Relaxed surfaces of TiAl2Nb (I4/mmm)

Miller indices refer to the conventional cell with roughly a = 4.0 Å, c = 8.2 Å. A slab's termination, or an adsorbate's site, needn't be the most stable one. Unless it was free, the lattice is the bulk crystal's, which may come from another functional.

A (100) slab (14 Al, 7 Nb and 7 Ti atoms), relaxed in r2SCAN:
28
Lattice="3.9799 0 0 0 8.2329 0 0 0 26.7196" pbc="T T F"
Al 1.99 2.097 7.404
Al 1.99 6.136 7.404
Ti 0 0 7.462
Nb 0 4.116 7.462
Al 0 2.07 9.345
Al 0 6.163 9.345
Nb 1.99 0 9.391
Ti 1.99 4.116 9.397
Ti 0 0 11.364
Al 1.99 2.059 11.371
Nb 0 4.116 11.388
Al 1.99 6.174 11.371
Nb 1.99 0 13.36
Al 0 2.055 13.36
Ti 1.99 4.116 13.36
Al 0 6.178 13.36
Al 1.99 2.059 15.348
Nb 0 4.116 15.332
Al 1.99 6.174 15.348
Ti 0 0 15.356
Nb 1.99 0 17.329
Ti 1.99 4.116 17.322
Al 0 2.07 17.375
Al 0 6.163 17.375
Ti 0 0 19.258
Al 1.99 2.097 19.315
Nb 0 4.116 19.257
Al 1.99 6.136 19.315

A (112) slab (14 Al, 7 Nb and 7 Ti atoms), relaxed in r2SCAN:
28
Lattice="4.9865 0 0 0 5.6284 0 0 0 28.7191" pbc="T T F"
Al 2.445 1.424 7.283
Al 2.445 4.205 7.283
Ti 4.957 0 7.479
Nb 4.939 2.814 7.521
Nb 3.38 0 9.717
Al 0.883 1.418 9.707
Ti 3.371 2.814 9.717
Al 0.883 4.21 9.707
Ti 1.8 0 12.016
Al 4.285 1.403 12.035
Al 4.285 4.226 12.035
Nb 1.793 2.814 12.053
Nb 0.222 0 14.36
Al 2.715 1.404 14.36
Ti 0.222 2.814 14.36
Al 2.715 4.224 14.36
Ti 3.63 0 16.703
Al 1.145 1.403 16.685
Nb 3.637 2.814 16.666
Al 1.145 4.226 16.685
Nb 2.05 0 19.002
Al 4.547 1.418 19.012
Ti 2.059 2.814 19.002
Al 4.547 4.21 19.012
Ti 0.473 0 21.24
Nb 0.491 2.814 21.198
Al 2.985 1.424 21.436
Al 2.985 4.205 21.436

A (101) slab (16 Al, 8 Nb and 8 Ti atoms), relaxed in r2SCAN:
32
Lattice="3.9799 0 0 0 9.1444 0 0 0 29.1127" pbc="T T F"
Ti 0 9.1 7.664
Al 1.99 1.824 8.321
Al 0 6.374 8.288
Nb 0 3.644 9.151
Nb 1.99 8.288 9.295
Al 1.99 5.504 9.97
Al 0 1.01 10.137
Ti 1.99 2.859 10.976
Ti 0 7.406 10.966
Al 0 4.686 11.798
Al 1.99 0.128 11.928
Nb 1.99 6.526 12.748
Nb 0 1.992 12.806
Al 1.99 3.828 13.641
Al 0 8.397 13.675
Ti 0 5.651 14.512
Ti 1.99 1.137 14.601
Al 1.99 7.536 15.437
Al 0 2.96 15.471
Nb 1.99 4.796 16.307
Nb 0 0.262 16.364
Al 0 6.66 17.184
Al 1.99 2.102 17.315
Ti 0 3.929 18.137
Ti 1.99 8.526 18.146
Al 1.99 5.778 18.976
Al 0 1.284 19.143
Nb 0 7.645 19.818
Nb 1.99 3.144 19.962
Al 1.99 0.414 20.825
Al 0 4.964 20.791
Ti 1.99 6.833 21.449

A (213) slab (28 Al, 14 Nb and 14 Ti atoms), relaxed in r2SCAN:
56
Lattice="8.8993 0 0 -1.7799 9.8128 0 0 0 25.233" pbc="T T F"
Ti 0.059 0.095 7.672
Al 0.94 2.75 7.814
Al 0.017 7.715 7.875
Nb 2.639 0.565 8.223
Nb 1.694 5.467 8.292
Al 3.556 3.251 8.401
Al 2.656 8.113 8.412
Ti 5.319 0.968 8.921
Ti 4.417 5.889 8.933
Al 6.248 3.73 9.111
Al 5.338 8.58 9.224
Nb 8.005 1.461 9.718
Nb 7.121 6.423 9.655
Al -0.041 4.177 9.94
Al -0.866 9.067 10.084
Ti 1.786 1.927 10.394
Ti 0.896 6.8 10.427
Al 2.665 4.62 10.715
Al 1.791 9.532 10.734
Nb 4.474 2.421 11.081
Nb 3.58 7.32 11.119
Al 6.221 0.217 11.508
Al 5.35 5.132 11.467
Ti 7.117 2.969 11.85
Ti 6.226 7.85 11.919
Al -0.925 5.618 12.233
Al -0.021 0.71 12.28
Nb 0.874 3.402 12.594
Nb 0.016 8.284 12.639
Al 2.691 1.163 12.953
Al 1.815 6.068 13
Ti 3.563 3.836 13.314
Ti 2.672 8.716 13.383
Al 5.348 1.656 13.725
Al 4.439 6.554 13.766
Nb 6.209 4.366 14.114
Nb 5.315 9.265 14.152
Al 7.998 2.154 14.499
Al 7.124 7.066 14.518
Ti -0.006 4.886 14.806
Ti -0.896 9.759 14.839
Al 1.756 2.619 15.149
Al 0.931 7.509 15.293
Nb 3.564 0.412 15.515
Nb 2.668 5.262 15.578
Al 4.451 3.106 16.009
Al 3.541 7.955 16.122
Ti 6.25 0.905 16.312
Ti 5.372 5.797 16.3
Al 7.133 3.572 16.821
Al 6.233 8.435 16.832
Nb -0.804 6.219 16.941
Nb 0.031 1.308 17.01
Al 0.873 3.971 17.358
Al -0.05 8.936 17.419
Ti 2.611 1.778 17.561
